Relaxed surfaces of ZnSnGaSb3 (C2221)

Miller indices refer to the conventional cell with roughly a = 6.2 Å, b = 18.7 Å, c = 6.2 Å. A slab's termination, or an adsorbate's site, needn't be the most stable one. Unless it was free, the lattice is the bulk crystal's, which may come from another functional.

A (241) slab (10 Ga, 30 Sb, 10 Sn and 10 Zn atoms), relaxed in r2SCAN+rVV10 with the first 22 atoms held:
60
Lattice="11.6672 0 0 5.0002 12.9895 0 0 0 26.0907" pbc="T T F"
Sb 11.122 2.417 10.986
Zn 2.876 6.361 11.104
Sb 3.691 3.896 11.457
Zn 7.101 7.721 11.539
Sb 7.978 5.266 11.784
Ga 11.24 9.115 11.918
Sb 12.09 6.592 11.991
Sn 15.391 10.505 12.305
Sb 4.623 7.839 12.38
Sn 7.928 11.873 12.727
Sb 8.772 9.195 12.914
Ga 7.079 0.273 13.114
Sb 12.796 10.712 13.375
Zn 11.217 1.667 13.493
Sb 5.366 12.192 13.846
Zn 3.775 3.027 13.928
Sb 4.653 0.572 14.173
Ga 7.914 4.421 14.307
Sb 8.764 1.898 14.38
Sn 12.065 5.811 14.694
Sb 1.297 3.145 14.769
Sn 4.603 7.179 15.116
Sn 5.34 6.92 6.957
Sb 2.7 3.238 7.231
Sb 5.497 3.998 7.412
Sn 9.605 8.096 7.394
Ga 12.897 5.34 7.902
Sb 10.288 5.321 8.027
Sb 2.952 7.181 8.553
Sb 7.123 8.144 8.913
Ga 13.567 9.494 8.902
Zn 6.312 10.567 9.122
Sb 11.042 9.74 9.328
Sb 15.432 11.245 9.482
Zn 10.389 12.208 9.613
Sn 2.075 2.268 9.84
Sb 7.85 12.523 9.932
Ga 9.514 0.665 9.971
Sn 6.168 3.744 10.168
Sb 6.999 1.009 10.507
Ga 10.38 5.015 10.643
Sb 5.453 4.488 15.288
Sb 9.403 6.196 15.642
Ga 8.68 8.896 15.584
Zn 12.791 10.28 16.003
Sb 13.643 7.652 16.161
Zn 5.413 11.15 16.269
Ga 9.558 12.551 16.659
Sb 6.275 8.716 16.8
Sn 8.728 0.92 17.053
Sb 10.391 10.098 17.184
Sn 1.225 2.224 17.462
Zn 9.842 4.495 17.472
Sb 14.672 11.311 17.484
Ga 5.013 3.242 17.571
Zn 2.428 5.792 17.826
Sb 7.101 12.566 17.777
Sb 6.151 1.029 18.299
Sb 10.376 2.457 18.834
Sb 2.969 3.744 19.166

A (241) slab (10 Ga, 30 Sb, 10 Sn and 10 Zn atoms), relaxed in r2SCAN+rVV10 with the first 22 atoms held:
60
Lattice="11.6672 0 0 5.0002 12.9895 0 0 0 26.0907" pbc="T T F"
Sb 11.122 2.417 10.986
Zn 2.876 6.361 11.104
Sb 3.691 3.896 11.457
Zn 7.101 7.721 11.539
Sb 7.978 5.266 11.784
Ga 11.24 9.115 11.918
Sb 12.09 6.592 11.991
Sn 15.391 10.505 12.305
Sb 4.623 7.839 12.38
Sn 7.928 11.873 12.727
Sb 8.772 9.195 12.914
Ga 7.079 0.273 13.114
Sb 12.796 10.712 13.375
Zn 11.217 1.667 13.493
Sb 5.366 12.192 13.846
Zn 3.775 3.027 13.928
Sb 4.653 0.572 14.173
Ga 7.914 4.421 14.307
Sb 8.764 1.898 14.38
Sn 12.065 5.811 14.694
Sb 1.297 3.145 14.769
Sn 4.603 7.179 15.116
Sn 5.346 6.898 6.949
Sb 2.706 3.217 7.23
Sb 5.503 3.975 7.412
Sn 9.619 8.069 7.407
Ga 12.9 5.32 7.898
Sb 10.289 5.29 8.029
Sb 2.953 7.162 8.543
Sb 7.13 8.12 8.906
Ga 13.575 9.474 8.907
Zn 6.334 10.546 9.127
Sb 11.049 9.734 9.324
Sb 15.444 11.224 9.499
Zn 10.394 12.198 9.617
Sn 2.081 2.261 9.843
Sb 7.855 12.518 9.931
Ga 9.518 0.644 10
Sn 6.169 3.743 10.17
Sb 6.998 1.006 10.515
Ga 10.379 5.018 10.65
Sb 5.453 4.491 15.281
Sb 9.413 6.187 15.637
Ga 8.631 8.863 15.588
Zn 12.6 10.163 15.995
Sb 13.654 7.621 16.157
Zn 5.638 11.138 16.313
Ga 9.588 12.573 16.675
Sb 6.29 8.648 16.811
Sb 14.72 11.418 16.806
Sn 8.725 1.026 17.067
Sb 10.32 10.076 17.189
Sn 1.26 2.251 17.463
Zn 9.858 4.504 17.478
Ga 5.045 3.257 17.573
Zn 2.459 5.789 17.839
Sb 7.191 12.629 17.798
Sb 6.183 1.048 18.314
Sb 10.427 2.482 18.852
Sb 3.015 3.753 19.18

A (021) slab (8 Ga, 24 Sb, 8 Sn and 8 Zn atoms), relaxed in r2SCAN+rVV10:
48
Lattice="6.2069 0 0 0 22.4938 0 0 0 24.6528" pbc="T T F"
Sb 0.844 20.145 7.378
Sb 4.89 13.997 7.557
Sb 1.527 2.435 7.819
Zn 0.305 0.13 8.204
Zn 3.116 12.325 8.335
Sb 1.706 6.765 8.674
Ga 3.716 16.038 8.707
Sn 5.767 8.8 8.756
Sb 4.994 18.491 8.821
Ga 0.344 4.526 8.983
Sn 2.873 20.327 9.383
Sb 1.469 10.929 9.649
Sb 4.587 0.007 9.935
Sn 0.034 13.378 10.018
Sn 2.945 2.251 10.24
Sb 1.688 15.74 10.42
Sb 4.609 4.467 10.76
Ga 2.909 6.595 11.038
Ga 0.135 17.83 11.021
Sb 4.608 8.613 11.411
Zn 3.038 10.676 11.773
Sb 1.478 19.95 11.77
Zn 6.117 22.057 12.039
Sb 4.394 12.953 12.163
Sb 1.29 1.744 12.49
Zn 3.013 15.134 12.613
Zn 6.142 4.02 12.879
Sb 4.582 17.241 12.883
Sb 1.505 6.084 13.241
Ga 6.013 8.102 13.615
Ga 3.239 19.36 13.632
Sb 1.506 10.23 13.892
Sb 4.791 21.451 14.232
Sn 6.048 12.446 14.412
Sn 3.137 1.319 14.634
Sb 1.484 14.69 14.717
Sb 4.572 3.768 15.004
Sn 5.976 16.864 15.269
Ga 3.447 10.17 15.67
Sb 1.89 18.7 15.832
Sn 2.664 5.897 15.897
Ga 0.612 21.153 15.946
Sb 4.809 7.932 15.979
Zn 0.013 2.371 16.318
Zn 3.409 14.567 16.449
Sb 4.631 12.262 16.833
Sb 1.786 0.7 17.096
Sb 3.947 17.046 17.275

A (131) slab (6 Ga, 18 Sb, 6 Sn and 6 Zn atoms), relaxed in r2SCAN+rVV10 with the first 12 atoms held:
36
Lattice="8.7935 0 0 -2.2218 11.4537 0 0 0 22.4907" pbc="T T F"
Zn 1.087 8.25 10.735
Sn 5.484 8.26 10.742
Zn 1.103 0.672 10.776
Sn 5.5 0.662 10.768
Ga 3.294 4.462 10.756
Ga 7.69 4.46 10.754
Sb 1.096 5.753 11.523
Sb -0.986 9.627 11.552
Sb 3.185 1.97 11.69
Sb 7.814 1.971 11.689
Sb 5.492 5.619 11.713
Sb 3.161 9.483 11.756
Sn 1.091 3.141 6.548
Sn 1.031 10.856 6.497
Ga -1.062 6.907 7.743
Ga 3.249 6.961 7.743
Zn 5.464 3.186 7.758
Sb 5.504 8.343 7.836
Zn 5.623 11.007 7.774
Sb 5.489 0.602 7.907
Sb 7.741 4.335 8.085
Sb 3.219 4.395 8.075
Sb 1.072 8.381 8.054
Sb 1.301 0.738 8.155
Ga 7.132 1.562 14.228
Sb 4.646 2.776 14.237
Zn 5.035 5.442 14.288
Sn -1.608 9.318 14.327
Sn 0.498 5.414 14.394
Sb 2.879 6.908 14.424
Zn 2.798 9.545 14.416
Ga 2.418 1.468 14.884
Sb 4.967 10.667 15.449
Sb 7.047 6.717 15.495
Sb 0.293 2.864 15.596
Sb 0.638 10.476 15.593

A (101) slab (10 Ga, 30 Sb, 10 Sn and 10 Zn atoms), relaxed in r2SCAN+rVV10:
60
Lattice="8.7935 0 0 0 18.7288 0 0 0 23.3235" pbc="T T F"
Sb 5.367 0.114 6.906
Sb 1.089 6.25 6.908
Sb 1.131 0.099 6.992
Sb 5.55 12.662 7.027
Sb 5.483 6.239 7.058
Sb 0.992 12.636 7.104
Zn 3.29 17.522 7.745
Sn 7.586 17.481 7.722
Ga 3.216 5.015 7.789
Ga 7.755 5.012 7.788
Sn 3.294 11.263 7.788
Zn 7.634 11.326 7.814
Zn 5.507 1.319 9.275
Zn 1.065 7.497 9.259
Sb 7.841 9.221 9.321
Sb 3.273 15.451 9.33
Ga 1.103 13.906 9.445
Ga 5.451 13.91 9.398
Sn 1.095 1.482 9.462
Sb 3.464 3.011 9.468
Sb 7.532 3.027 9.491
Sn 5.497 7.664 9.506
Sb 3.111 9.174 9.61
Sb 7.67 15.401 9.576
Sb 1.099 6.05 11.481
Sb 5.6 18.628 11.512
Sb 5.389 12.451 11.634
Ga 3.294 4.527 11.662
Ga 7.69 4.548 11.662
Sn 7.69 10.806 11.662
Zn 3.294 10.869 11.662
Sb 1.198 12.451 11.69
Sn 3.294 17.017 11.662
Zn 7.69 17.047 11.662
Sb 5.488 6.05 11.842
Sb 0.987 18.628 11.812
Sb 3.477 9.174 13.714
Sb 7.711 15.401 13.748
Sb 7.849 3.027 13.832
Sn 1.09 7.664 13.817
Sn 5.493 1.482 13.862
Sb 3.124 3.011 13.855
Ga 1.136 13.91 13.925
Ga 5.485 13.906 13.879
Zn 1.08 1.319 14.048
Sb 7.54 9.221 14.002
Sb 3.315 15.451 13.994
Zn 5.522 7.497 14.065
Ga 3.371 5.015 15.534
Ga 7.626 5.012 15.535
Sn 3.294 11.263 15.536
Zn 7.746 11.326 15.509
Zn 3.298 17.522 15.579
Sn 7.795 17.481 15.602
Sb 5.595 12.636 16.219
Sb 5.456 0.099 16.332
Sb 1.104 6.239 16.266
Sb 1.038 12.662 16.297
Sb 1.22 0.114 16.417
Sb 5.498 6.25 16.416

A (151) slab (8 Ga, 24 Sb, 8 Sn and 8 Zn atoms), relaxed in r2SCAN+rVV10 with the first 16 atoms held:
48
Lattice="8.7935 0 0 2.1593 14.44 0 0 0 25.0545" pbc="T T F"
Sn 5.453 14.25 10.925
Zn 9.85 14.242 10.916
Sb 9.858 11.627 11.058
Sb 5.46 11.45 11.208
Sn 1.087 3.537 11.911
Zn 5.484 3.545 11.92
Sb 5.617 0.932 12.05
Sb 0.971 0.742 12.212
Ga 3.278 7.219 12.843
Ga 7.675 7.221 12.845
Sb 3.402 4.576 13.128
Sb 7.567 4.574 13.129
Zn 5.469 10.895 13.767
Sn 9.865 10.903 13.777
Sb 5.477 8.28 13.909
Sb 9.873 8.103 14.059
Sb 3.995 11.035 7.362
Sb 6.918 11.021 7.353
Sn 7.615 3.177 7.574
Ga 3.377 13.525 7.796
Ga 7.552 13.503 7.791
Sb 3.318 0.674 8.171
Sb 7.692 0.3 8.307
Sn 5.487 7.042 8.559
Zn 3.389 3.247 8.751
Sb 1.04 4.22 9.147
Sb 5.648 4.279 9.385
Zn 1.054 6.79 9.626
Ga 7.625 10.582 9.945
Ga 3.302 10.556 9.954
Sb 3.304 7.889 10.263
Sb 7.632 7.935 10.273
Zn 1.183 0.213 14.797
Sn 5.529 0.299 14.833
Sb 3.396 11.952 15.012
Sb 7.542 11.884 15.053
Ga 3.454 3.678 15.714
Ga 7.673 3.726 15.701
Sb 7.881 1.139 16.15
Sb 3.219 1.106 16.239
Sb 1.182 4.991 16.223
Sn 5.59 7.43 16.59
Zn 9.855 7.558 16.687
Sb 5.551 4.645 17.049
Zn 8.324 10.451 17.077
Sn 2.261 10.497 17.207
Sb 3.307 8.119 18.13
Sb 7.768 8.227 18.189

A (241) slab (10 Ga, 30 Sb, 10 Sn and 10 Zn atoms), relaxed in r2SCAN+rVV10 with the first 22 atoms held:
60
Lattice="11.6672 0 0 5.0002 12.9895 0 0 0 25.9109" pbc="T T F"
Sb 3.691 3.896 11.07
Zn 7.101 7.721 11.151
Sb 7.978 5.266 11.396
Ga 11.24 9.115 11.531
Sb 12.09 6.592 11.604
Sn 15.391 10.505 11.918
Sb 4.623 7.839 11.993
Sn 7.928 11.873 12.339
Sb 8.772 9.195 12.527
Ga 7.079 0.273 12.727
Sb 12.796 10.712 12.988
Zn 11.217 1.667 13.106
Zn 3.775 3.027 13.54
Sb 5.366 12.192 13.459
Sb 4.653 0.572 13.785
Ga 7.914 4.421 13.92
Sb 8.764 1.898 13.993
Sn 12.065 5.811 14.307
Sb 1.297 3.145 14.382
Sn 4.603 7.179 14.728
Sb 5.447 4.501 14.916
Ga 8.753 8.568 15.116
Sn 9.606 8.139 6.979
Sb 7.048 4.52 7.308
Sb 9.808 5.291 7.642
Sn 5.541 6.819 7.928
Sb 2.764 6.859 8.002
Ga 13.81 9.323 8.549
Sb 7.328 8.731 8.654
Sb 11.238 9.664 8.914
Zn 6.284 11.048 8.883
Sn 2.169 2.553 8.99
Sb 15.406 11.342 9.152
Zn 10.428 12.1 9.217
Sb 7.97 12.813 9.633
Ga 9.638 0.842 9.69
Sn 6.262 3.648 9.94
Sb 7.074 0.925 10.106
Ga 10.329 5.019 10.252
Sb 11.379 2.546 10.578
Zn 2.887 6.366 10.67
Sb 9.455 6.011 15.392
Zn 12.767 10.289 15.617
Sb 13.645 7.677 15.762
Zn 5.148 11.549 16.039
Sb 6.293 8.972 16.149
Ga 9.594 12.568 16.263
Sn 8.672 1.025 16.715
Sb 10.312 10.053 16.709
Sn 1.233 2.364 17.117
Sb 14.494 11.391 17.244
Sb 7.116 12.702 17.394
Ga 5.332 3.642 17.455
Zn 2.409 5.842 17.48
Zn 9.105 4.694 17.62
Ga 6.642 6.974 17.762
Sb 6.071 1.127 17.902
Sb 10.357 2.575 18.414
Sb 3.004 3.824 18.818
Sb 6.981 4.984 19.201

A (241) slab (10 Ga, 30 Sb, 10 Sn and 10 Zn atoms), relaxed in r2SCAN+rVV10 with the first 22 atoms held:
60
Lattice="11.6672 0 0 5.0002 12.9895 0 0 0 25.9109" pbc="T T F"
Sb 3.691 3.896 11.07
Zn 7.101 7.721 11.151
Sb 7.978 5.266 11.396
Ga 11.24 9.115 11.531
Sb 12.09 6.592 11.604
Sn 15.391 10.505 11.918
Sb 4.623 7.839 11.993
Sn 7.928 11.873 12.339
Sb 8.772 9.195 12.527
Ga 7.079 0.273 12.727
Sb 12.796 10.712 12.988
Zn 11.217 1.667 13.106
Zn 3.775 3.027 13.54
Sb 5.366 12.192 13.459
Sb 4.653 0.572 13.785
Ga 7.914 4.421 13.92
Sb 8.764 1.898 13.993
Sn 12.065 5.811 14.307
Sb 1.297 3.145 14.382
Sn 4.603 7.179 14.728
Sb 5.447 4.501 14.916
Ga 8.753 8.568 15.116
Sn 9.609 8.12 6.987
Sb 7.051 4.506 7.308
Sb 9.813 5.27 7.647
Sn 5.543 6.807 7.924
Sb 2.765 6.848 8.002
Ga 13.813 9.312 8.55
Sb 7.329 8.721 8.655
Sb 11.238 9.654 8.909
Zn 6.287 11.039 8.885
Sn 2.179 2.543 8.996
Sb 15.408 11.333 9.146
Zn 10.436 12.091 9.217
Sb 7.974 12.808 9.633
Ga 9.645 0.829 9.698
Sn 6.267 3.641 9.942
Sb 7.078 0.922 10.106
Ga 10.331 5.013 10.261
Sb 11.389 2.54 10.582
Zn 2.89 6.369 10.674
Sb 9.456 6.015 15.384
Zn 12.709 10.253 15.615
Sb 13.648 7.674 15.753
Zn 5.103 11.49 16.043
Sb 6.299 8.954 16.134
Ga 9.7 12.562 16.284
Sn 8.702 1.027 16.715
Sb 10.317 10.022 16.699
Sn 1.232 2.443 17.136
Sb 7.14 12.787 17.064
Sb 14.471 11.367 17.191
Ga 5.352 3.672 17.465
Zn 2.42 5.867 17.49
Zn 9.112 4.716 17.623
Ga 6.658 6.991 17.776
Sb 6.128 1.168 17.892
Sb 10.366 2.595 18.416
Sb 3.034 3.856 18.831
Sb 7.006 5.011 19.217

A (221) slab (8 Ga, 24 Sb, 8 Sn and 8 Zn atoms), relaxed in r2SCAN+rVV10 with the first 17 atoms held:
48
Lattice="9.8653 0 0 -1.9526 13.781 0 0 0 24.729" pbc="T T F"
Sn -0.527 8.382 10.481
Sb 8.333 3.354 10.586
Ga 6.396 5.149 10.93
Sb 5.437 0.202 11.206
Zn 3.468 1.919 11.385
Sb 0.433 10.704 11.748
Zn -1.515 12.455 11.808
Sb 7.305 7.348 12.128
Ga 5.422 9.225 12.263
Sb 4.513 4.063 12.466
Sn 2.479 5.992 12.713
Sb 1.52 0.855 12.777
Sn 9.338 2.751 13.144
Sb 6.381 11.504 13.249
Ga 4.443 13.299 13.594
Sb 3.484 8.352 13.87
Zn 1.515 10.069 14.048
Sn 1.435 0.265 7.217
Sb 6 0.997 7.22
Sb 2.093 12.641 7.284
Sb 7.989 8.522 7.99
Sn 4.867 3.281 8.437
Sb 6.113 6.076 8.4
Ga 6.72 10.605 8.919
Sb 2.305 2.349 8.986
Zn 4.019 7.347 9.203
Sb 7.572 13.038 9.365
Ga 7.402 0.918 9.537
Zn 0.725 4.21 9.671
Sb 4.401 9.831 9.865
Sn 2.348 11.769 9.946
Sb 1.642 6.579 10.066
Sb 0.227 5.249 14.311
Zn 8.147 7.197 14.635
Sb 7.168 1.83 14.715
Ga 5.349 3.87 15
Sb 2.402 12.364 14.972
Sn 2.388 0.604 15.496
Sn 7.665 10.905 15.719
Zn 1.908 4.101 15.82
Ga 5.107 7.723 15.843
Sb -0.181 8.995 15.792
Zn 8.753 0.765 16.355
Sb 6.613 5.739 16.374
Ga 3.925 11.154 16.606
Sb 3.73 2.72 16.849
Sb -1.292 13.093 17.373
Sb 5.743 9.694 17.568

A (130) slab (6 Ga, 18 Sb, 6 Sn and 6 Zn atoms), relaxed in r2SCAN+rVV10:
36
Lattice="6.229 0 0 0 13.2051 0 0 0 25.5344" pbc="T T F"
Sb 3.205 3.338 6.961
Sb 3.264 7.693 7.022
Sb 3.175 11.945 6.973
Zn 1.977 5.543 7.744
Sn 1.857 1.025 7.783
Ga 1.918 9.782 7.819
Zn 4.506 12.049 9.301
Sn 4.584 3.364 9.447
Ga 4.507 7.672 9.353
Sb 6.014 9.886 9.377
Sb 0.012 5.639 9.456
Sb 6.054 0.959 9.666
Sb 3.023 12.214 11.493
Sb 3.099 7.606 11.641
Zn 1.475 1.108 11.75
Sb 2.924 3.299 11.737
Ga 1.446 5.517 11.701
Sn 1.437 9.892 11.678
Ga 4.56 3.312 13.834
Sb 6.039 5.529 13.798
Zn 4.59 7.721 13.785
Sb 6.214 1.223 13.894
Sn 4.551 12.142 13.856
Sb 6.137 9.82 14.042
Sb 2.94 7.87 15.868
Sb 3.126 3.19 16.078
Sn 1.47 5.465 16.087
Ga 1.393 1.157 16.181
Zn 1.392 9.985 16.234
Sb 2.899 12.148 16.158
Ga 5.032 12.252 17.715
Zn 5.092 3.286 17.79
Sn 4.972 7.804 17.751
Sb 0.15 1.136 18.512
Sb 0.09 5.49 18.573
Sb 0.061 10.089 18.561

A (171) slab (10 Ga, 30 Sb, 10 Sn and 10 Zn atoms), relaxed in r2SCAN+rVV10 with the first 20 atoms held:
60
Lattice="8.7935 0 0 -2.2531 18.0139 0 0 0 25.0642" pbc="T T F"
Sb 3.224 16.285 10.783
Sb -1.174 16.087 10.903
Sn 1.072 0.882 11.067
Zn 5.469 0.875 11.057
Sb 0.932 8.993 11.712
Sb 5.561 8.995 11.711
Ga 1.041 11.652 11.85
Ga 5.437 11.65 11.848
Sb 3.395 1.812 12.355
Sb 7.542 1.598 12.485
Zn 3.262 4.413 12.641
Sn 7.659 4.406 12.63
Sb -1.157 12.529 13.068
Sb 3.239 12.331 13.189
Zn -1.166 15.133 13.342
Sn 3.231 15.14 13.353
Sb 1.18 5.239 13.997
Sb 5.345 5.237 13.998
Ga 1.056 7.894 14.133
Ga 5.453 7.896 14.136
Sb 0.296 16.349 7.008
Sb 6.16 16.363 6.995
Sb 3.946 9.095 7.631
Sb 6.83 8.98 7.743
Ga 7.772 0.734 7.835
Ga 3.187 0.719 7.854
Sn 5.468 4.84 8.181
Sb 1.084 2.2 8.497
Zn 3.332 11.43 8.541
Sb 5.478 1.864 8.572
Sn -1.308 11.513 8.558
Sb 1.146 12.663 9.346
Zn 1.104 4.68 9.402
Sb 5.267 12.906 9.466
Ga 0.97 15.432 9.47
Ga 5.481 15.579 9.486
Sb 7.595 5.585 10.033
Sb 3.428 5.381 10.186
Sn 3.296 8.21 10.277
Zn 7.604 8.233 10.284
Sb 0.895 15.943 14.742
Sb 5.553 16.008 14.733
Zn 7.67 0.685 14.977
Sn 3.21 0.783 14.989
Sb 7.661 8.648 15.421
Sb 3.25 8.742 15.419
Zn 3.177 11.415 15.72
Sn -1.083 11.482 15.71
Ga 5.563 4.035 16.396
Ga 0.947 4.096 16.397
Sb 0.919 1.416 16.522
Sb 5.549 1.394 16.457
Zn 1.65 14.283 16.584
Sn 4.375 14.324 16.731
Zn 7.081 6.905 17.238
Sb 5.391 11.824 17.269
Sn 4.309 6.942 17.38
Sb 1.138 11.92 17.353
Sb 3.223 4.442 17.845
Sb 7.656 4.557 18.017

A (111) slab (6 Ga, 18 Sb, 6 Sn and 6 Zn atoms), relaxed in r2SCAN+rVV10 with the first 12 atoms held:
36
Lattice="8.7935 0 0 2.1906 9.619 0 0 0 26.1445" pbc="T T F"
Zn 1.103 1.303 11.423
Sn 5.5 1.29 11.42
Sb 3.185 2.848 11.787
Sb 7.814 2.849 11.785
Zn 5.5 7.311 12.834
Sn 9.897 7.324 12.837
Sb 3.426 8.894 13.077
Sb 7.574 8.837 13.32
Ga 3.309 3.803 14.268
Ga 7.706 3.806 14.269
Sb 5.508 5.29 14.498
Sb 9.904 5.237 14.724
Sb 3.388 4.144 7.396
Sb 7.623 4.116 7.419
Sn 1.121 2.604 7.839
Zn 5.499 2.648 7.835
Sn 5.532 8.024 8.008
Sb 5.461 0.232 8.79
Sb 1.204 0.102 9.031
Zn 9.876 8.585 9.079
Ga 3.385 4.811 9.986
Ga 7.632 4.81 9.992
Sb 9.899 6.246 10.236
Sb 5.512 6.376 10.39
Sn 1.099 0.165 15.754
Zn 5.521 0.248 15.765
Sb 3.409 1.782 15.995
Sb 7.611 1.809 16.01
Sn 5.496 6.363 17.138
Zn 10.102 6.194 17.243
Sb 7.95 7.715 17.157
Sb 3.244 7.914 17.854
Ga 3.291 3.341 18.107
Ga 7.809 3.379 18.103
Sb 5.544 4.342 19.132
Sb 1.165 4.367 19.199

A (153) slab (12 Ga, 36 Sb, 12 Sn and 12 Zn atoms), relaxed in r2SCAN+rVV10 with the first 28 atoms held:
72
Lattice="11.6672 0 0 -3.3886 17.8044 0 0 0 24.8282" pbc="T T F"
Sb 4.471 1.585 10.626
Sb 8.741 10.656 10.716
Sn 7.065 2.662 10.798
Zn -0.473 11.569 10.804
Sb 7.074 14.62 11.102
Sb 2.978 5.582 11.286
Ga 5.404 6.68 11.368
Ga -2.126 15.583 11.369
Sb 1.273 9.863 11.755
Sb 8.707 0.635 11.854
Sn 11.27 1.796 11.939
Zn 3.752 10.694 11.933
Sb -0.569 13.666 12.369
Sb 7.09 4.933 12.459
Zn 9.543 5.845 12.547
Sn 2.025 14.742 12.541
Sb 5.423 8.896 12.845
Sb -2.061 17.663 13.029
Ga 3.753 0.956 13.111
Ga 7.89 9.859 13.112
Sb -0.378 4.139 13.497
Sb 3.668 12.716 13.597
Zn 2.101 4.97 13.676
Sn 6.23 13.877 13.682
Sb 9.447 7.942 14.112
Sb 2.05 17.013 14.202
Zn 7.892 0.121 14.29
Sn 0.374 9.018 14.284
Sb 7.453 13.653 7.161
Sb 6.445 16.365 7.487
Sb 1.635 9.02 7.651
Sn -1.431 13.617 7.658
Sn 3.2 13.393 7.897
Sb 7.784 2.928 8.046
Zn 6.668 5.175 8.186
Ga 4.129 9.291 8.465
Sb 0.83 11.801 8.537
Ga -3.193 17.615 8.45
Sn 8.807 8.7 8.572
Zn 9.884 4.206 8.905
Sb 6.091 7.539 8.928
Sb -1.073 16.14 8.928
Sb 0.261 2.421 9.192
Sb 4.665 11.558 9.58
Ga 7.186 12.479 9.615
Zn 1.249 17.055 9.573
Sb 3.124 15.407 9.992
Ga 2.599 3.289 10.067
Sb 10.161 6.519 10.051
Sn 1.14 7.556 10.134
Zn 5.581 16.502 10.051
Sb 3.784 3.162 14.609
Sb 8.073 11.97 14.694
Ga 6.377 3.998 14.894
Ga -1.061 13.036 14.947
Sb 1.816 6.868 15.416
Zn -3.074 16.877 15.424
Sb 6.071 16.074 15.451
Sn 4.664 8.044 15.567
Zn 2.826 11.5 15.78
Sn 10.397 3.247 15.993
Ga 0.15 16.647 15.991
Sb 7.786 2.134 16.075
Sb 0.276 11.11 16.162
Ga 8.879 6.622 16.263
Zn 6.356 11.111 16.338
Sn 2.675 1.333 16.483
Sb 6.337 5.968 16.734
Sb -1.602 14.964 16.678
Sb 0.077 1.115 17.276
Sb -0.469 5.774 17.267
Sb 4.343 10.13 17.442

A (031) slab (10 Ga, 30 Sb, 10 Sn and 10 Zn atoms), relaxed in r2SCAN+rVV10:
60
Lattice="6.2069 0 0 0 26.457 0 0 0 23.3027" pbc="T T F"
Sb 1.577 24.246 6.808
Sb 1.543 2.298 6.927
Sb 1.6 15.56 6.94
Sb 1.715 11.012 7.042
Sb 1.667 19.805 6.966
Sb 1.728 6.535 7.166
Zn 0.404 -0.002 7.544
Zn 0.429 22.037 7.573
Sn 0.29 13.299 7.791
Ga 0.323 17.73 7.759
Ga 0.291 4.399 7.856
Sn 0.266 8.788 7.871
Sn 2.955 24.225 9.222
Zn 2.866 15.464 9.319
Sb 4.375 17.632 9.288
Ga 2.921 19.885 9.289
Sb 4.625 21.94 9.278
Sb 4.705 26.443 9.326
Sn 2.952 2.197 9.366
Zn 2.909 10.989 9.48
Sb 4.295 13.234 9.485
Sb 4.566 4.509 9.603
Ga 2.963 6.625 9.572
Sb 4.423 8.851 9.721
Ga 6.107 22.047 11.471
Zn 6.085 26.432 11.547
Sn 6.042 17.645 11.567
Sb 1.514 19.926 11.591
Sb 1.374 24.259 11.599
Sb 1.274 2.2 11.651
Sb 1.374 6.598 11.704
Sb 1.514 10.93 11.712
Sn 6.042 13.212 11.735
Sb 1.592 15.428 11.651
Zn 6.085 4.425 11.756
Ga 6.107 8.81 11.832
Sb 4.423 22.006 13.581
Ga 2.963 24.232 13.731
Sb 4.566 26.347 13.7
Sb 4.295 17.622 13.818
Zn 2.909 19.868 13.822
Sn 2.952 2.203 13.937
Sb 4.705 4.414 13.976
Sb 4.625 8.916 14.025
Ga 2.921 10.972 14.013
Sb 4.375 13.224 14.015
Zn 2.866 15.393 13.983
Sn 2.955 6.631 14.081
Ga 0.291 0.001 15.447
Sn 0.266 22.068 15.432
Ga 0.323 13.127 15.544
Sn 0.29 17.558 15.511
Zn 0.429 8.82 15.73
Zn 0.404 4.402 15.759
Sb 1.728 24.321 16.137
Sb 1.667 11.052 16.337
Sb 1.715 19.845 16.261
Sb 1.543 2.102 16.376
Sb 1.6 15.296 16.362
Sb 1.577 6.61 16.495

A (111) slab (6 Ga, 18 Sb, 6 Sn and 6 Zn atoms), relaxed in r2SCAN+rVV10 with the first 12 atoms held:
36
Lattice="8.7935 0 0 2.1906 9.619 0 0 0 26.1731" pbc="T T F"
Ga 3.294 4.811 11.421
Ga 7.69 4.808 11.42
Sb 9.889 6.295 11.65
Sb 5.492 6.242 11.876
Zn 1.103 1.303 12.856
Sn 5.5 1.29 12.853
Sb 3.185 2.848 13.219
Sb 7.814 2.849 13.218
Zn 5.5 7.311 14.266
Sn 9.897 7.324 14.269
Sb 3.426 8.894 14.509
Sb 7.574 8.837 14.753
Sb 5.477 7.49 7.311
Sb 9.885 7.558 7.275
Ga 3.224 6.135 7.809
Ga 7.741 6.147 7.822
Sn 1.079 2.032 8.083
Sb 3.214 3.776 8.97
Sb 7.729 3.775 8.963
Zn 5.463 2.553 9.093
Zn 9.967 8.241 9.853
Sn 5.42 8.371 9.998
Sb 5.651 0.219 10.228
Sb 0.93 0.329 10.417
Ga 3.314 3.687 15.754
Ga 7.699 3.665 15.763
Sb 5.515 5.215 15.867
Sb 9.896 5.183 16.124
Sn 1.112 0.388 17.14
Zn 5.521 0.295 17.171
Sb 3.442 1.918 17.671
Sb 7.582 1.921 17.72
Sn 5.615 6.883 18.099
Zn 9.949 6.894 18.077
Sb 7.853 8.072 19.108
Sb 3.277 7.996 19.155
